Relaxed structures from a DFT study of an O vacancy near the interface of nitrided SiO2 on the polar faces of 4H-SiC

They can include metastable forms and reference structures, such as a clean host or a free molecule. Learned potentials proposed many of the starting structures, and made any amorphous part.

A periodic cell (C83H3N13O61Si122, charge +1, net moment 1 μB), relaxed in r2SCAN:
282
Lattice="11.0972 0 0 -0.4268 11.089 0 -0.4669 -0.38 26.8402" pbc="T T T"
C 7.997 0.682 0.56
C 2.052 2.052 0.705
C 3.308 7.279 0.697
C 0.227 7.928 0.662
C 10.15 2.921 0.794
C 6.366 6.503 0.751
N 5.017 1.363 0.92
C 1.231 5.045 0.858
N 8.385 8.77 0.883
N 5.418 9.552 0.864
N 2.46 10.235 0.932
N 10.556 10.957 0.888
N 7.108 3.591 0.96
N 4.206 4.272 0.968
N 9.261 5.81 0.999
Si 9.744 1.119 1.312
Si 5.045 7.839 1.281
Si 2.006 8.536 1.325
Si 10.059 9.272 1.28
Si 7.114 9.988 1.259
Si 1.59 0.313 1.35
Si 6.69 1.889 1.352
Si 3.774 2.577 1.364
Si 0.783 3.32 1.423
Si 8.79 4.122 1.422
Si 5.856 4.763 1.425
Si 2.958 5.503 1.422
Si 8.063 7.062 1.409
Si 4.149 10.743 1.357
Si -0.148 6.235 1.454
C 1.583 0.368 3.241
C 9.69 1.12 3.211
C 6.714 1.845 3.24
C 5.001 7.759 3.196
C 1.996 8.485 3.222
C 10.132 9.225 3.198
C 7.133 10.014 3.185
C 4.146 10.721 3.244
C 3.719 2.581 3.257
C 0.753 3.322 3.288
C 8.837 4.074 3.29
C 5.862 4.817 3.293
C 2.888 5.553 3.289
C -0.114 6.276 3.307
C 7.987 7.045 3.28
Si 8.842 10.472 3.838
Si 6.279 0.128 3.873
Si 3.29 0.858 3.885
Si 0.305 1.594 3.879
Si 8.41 2.341 3.883
Si 5.43 3.08 3.895
Si 2.458 3.819 3.909
Si 10.551 4.55 3.913
Si 7.561 5.315 3.915
Si 4.587 6.05 3.9
Si 1.594 6.775 3.901
Si 9.696 7.526 3.899
Si 6.703 8.284 3.858
Si 3.713 8.993 3.856
Si 0.725 9.727 3.863
C 8.831 10.468 5.747
C 6.27 0.127 5.775
C 3.284 0.864 5.781
C 0.295 1.598 5.771
C 8.406 2.341 5.777
C 5.426 3.084 5.784
C 2.442 3.826 5.794
C 10.543 4.559 5.795
C 7.551 5.312 5.798
C 4.574 6.052 5.79
C 1.582 6.78 5.793
C 9.683 7.525 5.788
C 6.689 8.27 5.767
C 3.705 8.993 5.767
C 0.722 9.726 5.765
Si 1.574 0.361 6.387
Si 9.683 1.1 6.381
Si 6.699 1.85 6.405
Si 3.72 2.592 6.404
Si 0.728 3.327 6.4
Si 8.826 4.074 6.398
Si 5.844 4.814 6.415
Si 2.868 5.554 6.411
Si -0.134 6.293 6.403
Si 7.971 7.037 6.409
Si 4.986 7.773 6.41
Si 2.001 8.502 6.411
Si 10.111 9.247 6.399
Si 7.121 9.988 6.394
Si 4.134 10.719 6.402
C 1.568 0.359 8.271
C 9.674 1.098 8.264
C 6.689 1.855 8.298
C 3.716 2.598 8.287
C 0.72 3.333 8.286
C 8.812 4.081 8.275
C 5.83 4.814 8.309
C 2.861 5.556 8.296
C -0.148 6.299 8.285
C 7.963 7.034 8.307
C 4.974 7.768 8.307
C 1.99 8.503 8.315
C 10.103 9.251 8.297
C 7.109 9.986 8.292
C 4.123 10.719 8.303
Si -0.135 -0.112 8.917
Si 7.969 0.621 8.917
Si 4.978 1.359 8.926
Si 2.014 2.074 8.877
Si 10.077 2.831 8.857
Si 7.113 3.586 8.926
Si 4.124 4.322 8.947
Si 1.148 5.09 8.892
Si 9.251 5.797 8.926
Si 6.252 6.539 8.94
Si 0.275 8.013 8.94
Si 8.393 8.762 8.923
Si 5.4 9.485 8.935
Si 2.41 10.228 8.94
Si 3.269 7.273 8.957
C 2.013 2.068 10.742
C 10.063 2.832 10.711
C -0.139 -0.103 10.826
C 7.962 0.626 10.817
C 4.963 1.361 10.825
C 7.111 3.592 10.826
C 1.143 5.106 10.764
C 9.247 5.796 10.837
C 6.243 6.538 10.845
C 8.384 8.769 10.819
C 5.383 9.475 10.841
C 4.116 4.326 10.868
C 3.249 7.269 10.878
C 0.253 8.012 10.855
C 2.392 10.226 10.856
Si 0.706 3.333 11.154
Si 9.681 1.14 11.418
Si 6.673 1.865 11.422
Si 8.839 4.056 11.428
Si 7.958 7.041 11.429
Si 10.085 9.271 11.446
Si 7.089 9.99 11.431
Si 4.107 10.721 11.443
Si 1.557 0.394 11.48
Si 3.671 2.593 11.454
Si 5.836 4.814 11.481
Si 2.819 5.542 11.514
Si -0.147 6.276 11.492
Si 4.954 7.746 11.504
Si 1.951 8.498 11.489
C 0.703 3.336 12.883
C 9.689 1.167 13.325
C 6.651 1.87 13.294
C 7.955 7.051 13.3
C 7.073 10 13.321
C 4.094 10.708 13.333
C 3.644 2.601 13.367
C 8.87 4.041 13.352
C 5.872 4.815 13.408
C 1.916 8.504 13.389
C 10.064 9.301 13.355
C 1.546 0.424 13.472
C 2.793 5.513 13.492
C -0.163 6.26 13.475
C 4.925 7.719 13.45
Si 6.211 0.145 13.905
Si 0.319 1.842 13.895
Si 8.368 2.352 13.909
Si 2.175 3.735 13.909
Si -0.411 4.383 13.906
Si 7.634 5.319 13.918
Si 9.626 7.582 13.945
Si 3.637 8.995 13.939
Si 8.77 10.541 13.892
Si 3.287 0.877 13.992
Si 5.379 3.097 13.968
Si 6.661 8.262 13.97
Si 0.642 9.775 14.037
Si 4.538 5.948 14.109
Si 1.53 6.768 14.121
C 0.685 3.295 15.208
O 7.975 5.436 15.527
H 6.693 8.274 15.453
O 3.576 0.914 15.627
O 8.343 2.16 15.566
O 3.403 9.032 15.567
O 8.545 10.689 15.551
N 6.256 0.357 15.661
N 5.317 3.015 15.719
N 9.413 7.807 15.674
O 4.621 5.638 15.766
N 0.58 9.544 15.815
N 1.565 6.945 15.917
Si 7.875 0.707 16.111
Si 4.999 1.396 16.28
H 0.664 3.273 16.297
Si 2.023 8.611 16.302
Si 8.938 6.34 16.445
Si 5.06 4.378 16.73
Si 10.341 8.839 16.661
O 10.339 5.542 16.788
Si 0.561 6.411 17.231
O 6.357 4.753 17.647
O 7.942 0.594 17.714
O 8.105 6.766 17.744
O -0.092 7.847 17.774
O 2.367 8.828 17.838
O 4.888 1.441 17.903
O 3.978 3.892 17.885
O 9.452 9.718 17.965
O 1.229 5.824 18.598
Si 7.049 5.86 18.578
Si 7.883 10.412 18.584
O 0.637 0.342 18.783
Si 4.129 2.568 18.825
O 6.72 9.369 18.823
O 5.905 6.858 19.111
O 2.654 2.006 19.223
Si 2.651 8.938 19.402
Si 10.209 10.432 19.385
Si 5.758 8.338 19.696
O 4.214 8.708 19.658
O 9.173 -0.116 19.825
Si 1.92 0.702 19.767
O 7.928 5.231 19.758
O 2.426 10.478 19.845
Si 0.876 6.452 20.082
O 4.934 2.811 20.201
O 10.342 6.349 20.232
O 1.671 7.884 20.151
O -0.286 9.676 20.673
Si 9.074 5.538 20.86
O 6.26 8.375 21.205
O 1.278 0.857 21.259
O 1.407 5.655 21.38
O 9.395 4.07 21.486
Si 5.397 2.631 21.746
O 6.822 3.376 21.904
O 8.439 6.467 22.016
Si 0.26 10.585 21.957
O 5.647 1.078 22.135
O 7.655 10.353 22.153
Si 8.352 3.267 22.487
Si 6.612 9.193 22.54
O 8.821 1.717 22.565
O 4.218 3.115 22.75
O 1.392 9.86 22.832
O 10.559 -0.187 22.916
Si 1.43 5.755 22.995
Si 9.014 0.203 23.073
O 5.298 9.82 23.214
Si 5.347 0.266 23.505
O 2.02 4.354 23.49
Si 7.747 6.677 23.451
O 2.389 6.963 23.468
O 6.467 5.695 23.638
O 7.271 8.199 23.59
O -0.006 6.014 23.688
O 3.773 0.299 23.779
Si 3.344 3.62 24.02
Si 2.162 10.376 24.174
O 8.598 -0.11 24.619
O 8.742 6.51 24.678
O 4.66 7.285 24.68
O 6.17 0.861 24.784
O 4.32 4.636 24.814
Si 5.386 5.844 24.829
Si 3.077 7.541 24.803
O 2.756 9.105 24.945
O 2.731 2.516 25.038
O 1.599 0.132 25.118
Si 10.201 6.004 25.05
O 0.007 2.148 25.193
O 8.33 2.29 25.338
Si 7.62 0.809 25.545
O 10.006 4.439 25.462
Si 1.493 1.657 25.669
Si 9.781 2.876 25.82
O 2.57 6.72 26.111
O -0.255 7.113 26.085
O 6.221 5.88 26.204
H 0.814 4.668 26.608

A periodic cell (C83H3N13O61Si122, charge +1, net moment 1 μB), relaxed in r2SCAN:
282
Lattice="11.0972 0 0 -0.4268 11.089 0 -0.4669 -0.38 26.8402" pbc="T T T"
C 7.994 0.691 0.564
C 2.05 2.056 0.707
C 3.308 7.284 0.698
C 0.225 7.932 0.662
C 10.149 2.928 0.79
C 6.366 6.508 0.753
N 5.016 1.368 0.922
C 1.228 5.05 0.857
N 8.384 8.776 0.884
N 5.416 9.557 0.865
N 2.459 10.24 0.934
N 10.555 10.963 0.89
N 7.106 3.596 0.963
N 4.204 4.276 0.97
N 9.26 5.815 0.999
Si 9.743 1.126 1.311
Si 5.045 7.844 1.282
Si 2.005 8.541 1.325
Si 10.058 9.277 1.28
Si 7.113 9.995 1.259
Si 1.589 0.318 1.352
Si 6.688 1.894 1.356
Si 3.772 2.582 1.366
Si 0.78 3.324 1.421
Si 8.789 4.126 1.421
Si 5.854 4.768 1.426
Si 2.956 5.507 1.422
Si 8.063 7.067 1.41
Si 4.148 10.748 1.359
Si -0.149 6.24 1.453
C 1.583 0.372 3.243
C 9.689 1.125 3.212
C 6.712 1.85 3.244
C 5.001 7.764 3.197
C 1.996 8.488 3.223
C 10.132 9.229 3.2
C 7.132 10.018 3.186
C 4.145 10.725 3.246
C 3.718 2.585 3.259
C 0.752 3.326 3.288
C 8.836 4.079 3.291
C 5.861 4.822 3.295
C 2.887 5.557 3.29
C -0.114 6.28 3.308
C 7.987 7.049 3.281
Si 8.842 10.477 3.839
Si 6.278 0.132 3.874
Si 3.29 0.862 3.887
Si 0.304 1.598 3.88
Si 8.41 2.345 3.884
Si 5.429 3.084 3.896
Si 2.457 3.823 3.91
Si 10.55 4.554 3.914
Si 7.56 5.319 3.916
Si 4.587 6.054 3.901
Si 1.594 6.778 3.901
Si 9.696 7.53 3.9
Si 6.703 8.288 3.859
Si 3.713 8.997 3.858
Si 0.725 9.731 3.865
C 8.831 10.471 5.748
C 6.27 0.13 5.777
C 3.285 0.867 5.783
C 0.295 1.602 5.773
C 8.406 2.344 5.779
C 5.426 3.088 5.787
C 2.442 3.829 5.795
C 10.542 4.562 5.796
C 7.551 5.315 5.799
C 4.574 6.055 5.791
C 1.582 6.783 5.795
C 9.684 7.528 5.789
C 6.689 8.273 5.769
C 3.705 8.996 5.769
C 0.722 9.729 5.766
Si 1.575 0.364 6.389
Si 9.683 1.103 6.383
Si 6.699 1.853 6.407
Si 3.72 2.595 6.405
Si 0.728 3.33 6.402
Si 8.826 4.077 6.399
Si 5.844 4.817 6.417
Si 2.869 5.557 6.412
Si -0.134 6.296 6.404
Si 7.971 7.04 6.41
Si 4.986 7.775 6.411
Si 2.001 8.505 6.413
Si 10.111 9.25 6.401
Si 7.121 9.991 6.396
Si 4.134 10.722 6.403
C 1.568 0.361 8.273
C 9.674 1.1 8.266
C 6.69 1.857 8.301
C 3.716 2.6 8.289
C 0.721 3.335 8.288
C 8.812 4.083 8.277
C 5.83 4.816 8.311
C 2.862 5.558 8.298
C -0.147 6.301 8.287
C 7.964 7.036 8.309
C 4.975 7.77 8.309
C 1.991 8.504 8.318
C 10.104 9.253 8.299
C 7.11 9.987 8.294
C 4.123 10.721 8.305
Si -0.135 -0.111 8.919
Si 7.969 0.623 8.919
Si 4.979 1.361 8.928
Si 2.015 2.076 8.879
Si 10.078 2.833 8.859
Si 7.114 3.588 8.928
Si 4.125 4.324 8.948
Si 1.149 5.092 8.894
Si 9.252 5.799 8.927
Si 6.252 6.54 8.942
Si 0.276 8.015 8.942
Si 8.393 8.764 8.925
Si 5.401 9.487 8.937
Si 2.411 10.23 8.942
Si 3.27 7.274 8.958
C 2.015 2.068 10.744
C 10.064 2.833 10.713
C -0.138 -0.103 10.829
C 7.963 0.627 10.819
C 4.965 1.362 10.827
C 7.112 3.593 10.829
C 1.144 5.107 10.766
C 9.248 5.797 10.839
C 6.244 6.539 10.847
C 8.385 8.769 10.821
C 5.384 9.476 10.844
C 4.118 4.327 10.87
C 3.251 7.27 10.881
C 0.255 8.012 10.857
C 2.394 10.226 10.859
Si 0.707 3.334 11.156
Si 9.682 1.14 11.42
Si 6.674 1.865 11.424
Si 8.84 4.057 11.43
Si 7.96 7.041 11.431
Si 10.086 9.272 11.449
Si 7.091 9.991 11.433
Si 4.109 10.721 11.446
Si 1.559 0.395 11.482
Si 3.672 2.594 11.457
Si 5.837 4.815 11.483
Si 2.821 5.542 11.516
Si -0.146 6.276 11.493
Si 4.956 7.746 11.506
Si 1.952 8.499 11.491
C 0.705 3.335 12.884
C 9.691 1.167 13.328
C 6.653 1.87 13.297
C 7.956 7.05 13.303
C 7.075 10.001 13.323
C 4.096 10.708 13.336
C 3.646 2.601 13.37
C 8.872 4.041 13.354
C 5.874 4.815 13.411
C 1.919 8.503 13.392
C 10.065 9.3 13.359
C 1.548 0.423 13.475
C 2.796 5.512 13.495
C -0.16 6.26 13.477
C 4.928 7.719 13.453
Si 6.214 0.145 13.91
Si 0.321 1.842 13.897
Si 8.371 2.352 13.911
Si 2.177 3.734 13.912
Si -0.408 4.383 13.908
Si 7.635 5.318 13.92
Si 9.627 7.58 13.947
Si 3.639 8.994 13.942
Si 8.772 10.541 13.894
Si 3.289 0.877 13.995
Si 5.381 3.097 13.971
Si 6.663 8.263 13.973
Si 0.645 9.774 14.039
Si 4.54 5.948 14.112
Si 1.532 6.767 14.123
C 0.686 3.294 15.21
O 7.972 5.433 15.532
H 6.695 8.275 15.456
O 3.58 0.913 15.63
O 8.347 2.163 15.569
O 3.405 9.03 15.57
O 8.548 10.69 15.553
N 6.261 0.358 15.667
N 5.321 3.015 15.723
N 9.413 7.8 15.678
O 4.627 5.638 15.771
N 0.583 9.538 15.816
N 1.568 6.941 15.92
Si 7.881 0.71 16.114
Si 5.002 1.396 16.284
H 0.665 3.271 16.299
Si 2.026 8.606 16.304
Si 8.94 6.332 16.449
Si 5.06 4.377 16.734
Si 10.345 8.831 16.66
O 10.343 5.536 16.789
Si 0.565 6.405 17.234
O 7.96 0.596 17.719
O 6.353 4.745 17.663
O 8.113 6.748 17.757
O -0.088 7.842 17.777
O 2.37 8.825 17.841
O 4.885 1.442 17.907
O 3.969 3.89 17.88
O 9.452 9.703 17.96
O 1.227 5.816 18.603
Si 7.055 5.849 18.592
Si 7.884 10.398 18.57
O 0.627 0.318 18.785
Si 4.112 2.565 18.821
O 6.71 9.36 18.781
O 5.919 6.849 19.135
O 2.638 1.995 19.21
Si 2.656 8.932 19.404
Si 10.208 10.398 19.39
Si 5.767 8.342 19.687
O 4.219 8.699 19.659
O 9.166 -0.166 19.835
Si 1.912 0.688 19.762
O 7.936 5.215 19.775
O 2.427 10.472 19.847
Si 0.88 6.447 20.089
O 4.904 2.816 20.203
O 10.346 6.348 20.247
O 1.679 7.876 20.152
O -0.279 9.654 20.679
Si 9.076 5.549 20.886
O 6.295 8.42 21.185
O 1.266 0.847 21.253
O 1.413 5.65 21.385
Si 8.345 2.812 21.538
O 9.389 4.088 21.535
Si 5.376 2.634 21.747
O 6.828 3.345 21.907
O 8.441 6.496 22.017
Si 0.264 10.57 21.96
O 5.614 1.075 22.124
O 7.63 10.414 22.191
Si 6.611 9.219 22.54
O 8.876 1.767 22.671
O 4.221 3.136 22.761
O 1.405 9.861 22.834
O 10.561 -0.215 22.919
Si 1.432 5.762 23
Si 9.033 0.221 23.111
O 5.275 9.817 23.198
Si 5.341 0.265 23.503
O 2.02 4.364 23.505
Si 7.742 6.692 23.451
O 2.393 6.97 23.468
O 6.472 5.699 23.639
O 7.268 8.217 23.583
O -0.006 6.03 23.684
O 3.771 0.308 23.797
Si 3.344 3.631 24.035
Si 2.163 10.38 24.183
O 8.632 -0.092 24.656
O 8.742 6.526 24.674
O 4.664 7.289 24.68
O 6.181 0.848 24.772
O 4.324 4.642 24.827
Si 5.393 5.848 24.831
Si 3.081 7.546 24.805
O 2.729 2.52 25.044
Si 10.198 6.012 25.046
O 2.758 9.108 24.953
O 1.592 0.135 25.119
O 0.003 2.153 25.195
O 8.313 2.316 25.344
O 9.995 4.446 25.443
Si 7.623 0.83 25.549
Si 1.487 1.662 25.672
Si 9.772 2.884 25.81
O 2.573 6.722 26.112
O -0.255 7.116 26.085
O 6.227 5.89 26.206
H 0.811 4.673 26.607

A periodic cell (C83H3N13O61Si122, charge +1, net moment 1 μB), relaxed in r2SCAN:
282
Lattice="11.0972 0 0 -0.4268 11.089 0 -0.4669 -0.38 26.8402" pbc="T T T"
C 8.003 0.702 0.565
C 2.041 2.056 0.711
C 3.293 7.28 0.701
C 0.209 7.945 0.672
C 10.141 2.938 0.812
C 6.349 6.513 0.759
N 5.017 1.377 0.924
C 1.222 5.056 0.861
N 8.381 8.784 0.882
N 5.414 9.565 0.865
N 2.458 10.249 0.936
N 10.554 10.971 0.897
N 7.102 3.607 0.973
N 4.201 4.285 0.971
N 9.254 5.823 0.996
Si 9.745 1.132 1.33
Si 5.034 7.852 1.287
Si 2.001 8.55 1.326
Si 10.052 9.289 1.299
Si 7.111 10.004 1.267
Si 1.588 0.322 1.368
Si 6.688 1.904 1.366
Si 3.77 2.588 1.369
Si 0.779 3.33 1.435
Si 8.781 4.137 1.441
Si 5.849 4.775 1.444
Si 2.951 5.511 1.437
Si 8.056 7.075 1.411
Si 4.148 10.758 1.367
Si -0.153 6.248 1.464
C 9.693 1.135 3.223
C 6.717 1.858 3.249
C 4.999 7.774 3.198
C 1.996 8.497 3.223
C 10.132 9.24 3.208
C 7.135 10.029 3.188
C 1.586 0.38 3.252
C 3.72 2.593 3.261
C 0.755 3.335 3.296
C 8.838 4.091 3.302
C 5.862 4.83 3.305
C 2.888 5.563 3.298
C -0.114 6.29 3.312
C 7.985 7.058 3.279
C 4.148 10.735 3.25
Si 6.282 0.141 3.884
Si 3.294 0.871 3.897
Si 0.309 1.607 3.893
Si 8.414 2.355 3.897
Si 5.432 3.092 3.906
Si 2.461 3.83 3.92
Si 10.554 4.564 3.926
Si 7.562 5.331 3.928
Si 4.588 6.065 3.91
Si 1.596 6.788 3.91
Si 9.696 7.54 3.908
Si 6.704 8.299 3.865
Si 3.714 9.008 3.865
Si 0.728 9.74 3.876
Si 8.844 10.488 3.852
C 6.28 0.141 5.783
C 3.295 0.877 5.788
C 0.306 1.612 5.781
C 8.416 2.356 5.786
C 5.436 3.098 5.792
C 2.452 3.839 5.801
C 10.553 4.574 5.802
C 7.561 5.329 5.805
C 4.583 6.068 5.795
C 1.591 6.795 5.798
C 9.692 7.541 5.793
C 6.698 8.286 5.771
C 3.714 9.007 5.772
C 0.731 9.74 5.772
C 8.84 10.484 5.756
Si 1.586 0.375 6.401
Si 9.694 1.115 6.396
Si 6.71 1.864 6.418
Si 3.731 2.605 6.415
Si 0.74 3.341 6.412
Si 8.837 4.09 6.409
Si 5.855 4.829 6.425
Si 2.879 5.568 6.419
Si -0.124 6.309 6.413
Si 7.982 7.055 6.42
Si 4.997 7.789 6.42
Si 2.011 8.517 6.423
Si 10.122 9.262 6.412
Si 7.132 10.003 6.408
Si 4.145 10.733 6.414
C 1.586 0.373 8.281
C 9.692 1.113 8.275
C 6.707 1.87 8.307
C 3.734 2.611 8.293
C 0.738 3.346 8.292
C 8.829 4.098 8.281
C 5.849 4.83 8.313
C 2.879 5.571 8.299
C -0.13 6.317 8.29
C 7.982 7.054 8.312
C 4.994 7.785 8.313
C 2.008 8.519 8.323
C 10.121 9.268 8.306
C 7.129 10.002 8.302
C 4.141 10.733 8.311
Si -0.115 -0.097 8.935
Si 7.988 0.637 8.933
Si 4.997 1.374 8.939
Si 2.035 2.088 8.89
Si 10.095 2.848 8.869
Si 7.132 3.602 8.936
Si 1.166 5.105 8.897
Si 9.269 5.816 8.933
Si 6.273 6.556 8.948
Si 8.414 8.781 8.941
Si 5.422 9.503 8.949
Si 4.145 4.336 8.952
Si 3.289 7.288 8.962
Si 0.293 8.031 8.955
Si 2.431 10.243 8.956
C 10.086 2.851 10.719
C -0.11 -0.086 10.841
C 7.988 0.645 10.83
C 4.989 1.376 10.834
C 2.041 2.081 10.753
C 7.137 3.611 10.831
C 1.165 5.121 10.762
C 9.271 5.818 10.836
C 6.275 6.557 10.847
C 8.415 8.791 10.836
C 4.145 4.34 10.864
C 3.279 7.283 10.874
C 0.279 8.031 10.867
C 5.415 9.494 10.852
C 2.422 10.24 10.87
Si 0.731 3.348 11.16
Si 9.709 1.157 11.434
Si 6.697 1.884 11.435
Si 8.864 4.082 11.435
Si 7.99 7.063 11.444
Si 1.587 0.406 11.503
Si 3.701 2.61 11.465
Si 5.864 4.834 11.485
Si 2.846 5.553 11.504
Si -0.125 6.292 11.495
Si 4.986 7.762 11.504
Si 1.983 8.509 11.497
Si 10.117 9.294 11.482
Si 7.121 10.011 11.457
Si 4.139 10.736 11.463
C 0.733 3.346 12.886
C 9.723 1.191 13.332
C 6.681 1.897 13.302
C 7.995 7.078 13.313
C 7.112 10.024 13.346
C 3.683 2.621 13.377
C 8.898 4.077 13.354
C 5.901 4.843 13.406
C 4.967 7.735 13.434
C 1.962 8.501 13.389
C 10.107 9.332 13.399
C 4.134 10.722 13.356
C 1.585 0.431 13.498
C 2.827 5.517 13.456
C -0.137 6.272 13.459
Si 6.256 0.172 13.937
Si 0.352 1.856 13.906
Si 8.403 2.386 13.9
Si 2.209 3.749 13.905
Si -0.38 4.4 13.907
Si 7.658 5.351 13.931
Si 3.682 8.997 13.942
Si 3.326 0.896 14.005
Si 5.418 3.133 13.985
Si 9.669 7.608 13.977
Si 6.697 8.283 13.982
Si 8.802 10.579 13.952
Si 4.558 5.974 14.084
Si 1.558 6.747 14.091
Si 0.71 9.765 14.082
C 0.723 3.317 15.209
O 8.383 2.253 15.54
H 6.711 8.283 15.464
O 3.625 0.959 15.635
O 7.935 5.49 15.552
O 3.48 8.957 15.57
O 8.558 10.791 15.594
N 6.308 0.422 15.68
O 4.595 5.684 15.741
N 9.485 7.823 15.7
N 5.362 3.088 15.751
N 0.724 9.46 15.842
N 1.6 6.818 15.876
Si 7.921 0.823 16.167
Si 5.049 1.449 16.278
H 0.704 3.291 16.299
Si 2.118 8.457 16.292
Si 8.953 6.369 16.448
Si 5.04 4.464 16.743
Si 10.456 8.835 16.733
O 10.314 5.486 16.752
Si 0.574 6.305 17.186
O 7.902 1.036 17.748
O 6.215 5.032 17.741
O 8.172 6.801 17.785
O -0.007 7.727 17.76
O 2.575 8.388 17.826
O 4.899 1.482 17.9
O 3.961 3.928 17.88
O 9.76 9.767 17.871
Si 6.846 6.278 18.531
O 1.119 5.699 18.625
Si 4.01 2.556 18.749
O 5.757 7.444 18.736
O 5.992 10.106 18.71
O 0.165 0.789 18.909
O 2.5 2.018 18.928
Si 7.4 0.278 19.084
Si 2.413 8.905 19.326
O 1.937 10.443 19.252
Si 9.889 10.592 19.253
Si 1.668 0.794 19.527
Si 5.453 8.817 19.538
O 8.817 -0.178 19.736
O 7.47 5.848 19.991
Si 0.715 6.428 20.038
O 3.898 8.878 19.967
O 1.394 7.907 20.124
O 4.673 2.657 20.227
O 10.146 6.278 20.242
O 8.995 3.741 20.549
Si 8.874 5.389 20.606
O -0.509 9.959 20.623
O 6.306 8.804 20.889
O 1.518 0.898 21.149
O 1.234 5.656 21.36
Si 5.2 2.474 21.733
Si 0.66 -0.307 21.836
O 6.575 3.367 21.826
Si 8.156 3.317 21.877
O 5.635 0.966 22.155
O 7.883 10.439 22.228
O 8.467 5.201 22.3
Si 6.863 9.194 22.321
O 8.706 2.029 22.636
O 10.659 0.343 22.817
O 4.107 2.981 22.792
O 7.624 7.826 22.758
O 1.244 9.924 22.771
Si 1.341 5.723 22.968
Si 9.096 0.459 23.085
O 5.661 9.694 23.291
O 1.904 4.291 23.425
Si 7.747 6.355 23.369
O 2.373 6.861 23.444
Si 5.449 0.084 23.521
O 6.341 5.658 23.656
O -0.071 6.042 23.694
O 3.871 0.01 23.765
Si 3.236 3.599 24.005
Si 2.078 10.321 24.116
O 8.73 0.084 24.624
O 8.666 6.509 24.652
O 4.587 7.316 24.694
O 6.203 0.797 24.782
O 4.19 4.665 24.755
Si 2.981 7.487 24.797
Si 5.268 5.853 24.852
O 2.506 9.002 24.921
O 1.6 0.151 25.075
O 2.68 2.511 25.053
Si 10.149 6.031 25.067
O -0.035 2.159 25.218
O 8.264 2.395 25.373
O 9.964 4.459 25.44
Si 7.638 0.868 25.564
Si 1.451 1.646 25.68
Si 9.75 2.904 25.85
O 2.536 6.66 26.122
O -0.323 7.148 26.085
O 6.136 5.858 26.199
H 0.81 4.679 26.611
